Relaxed crystal structures

Y5Hg2Te2 (Cmce), relaxed in r2SCAN+rVV10:
{"group": "Cmce", "cell": {"a": 15.371, "b": 8.053, "c": 8.021}, "sites": [["Y", "4a", 0, 0, 0], ["Y", "16g", 0.1296, 0.1663, 0.3353], ["Hg", "8f", 0, 0.1326, 0.6312], ["Te", "8d", 0.2047, 0, 0]]}

CaY4Hg2Te2 (Cmce), relaxed in r2SCAN+rVV10:
{"group": "Cmce", "cell": {"a": 15.44, "b": 8.078, "c": 8.047}, "sites": [["Ca", "4a", 0, 0, 0], ["Y", "16g", 0.126, 0.1662, 0.3375], ["Hg", "8f", 0, 0.1324, 0.6305], ["Te", "8d", 0.2061, 0, 0]]}

Hg2In5Te2 (Cmce), relaxed in r2SCAN+rVV10:
{"group": "Cmce", "cell": {"a": 15.824, "b": 7.967, "c": 7.955}, "sites": [["In", "4a", 0, 0, 0], ["In", "16g", 0.1332, 0.1693, 0.3355], ["Hg", "8f", 0, 0.1372, 0.6369], ["Te", "8d", 0.209, 0, 0]]}
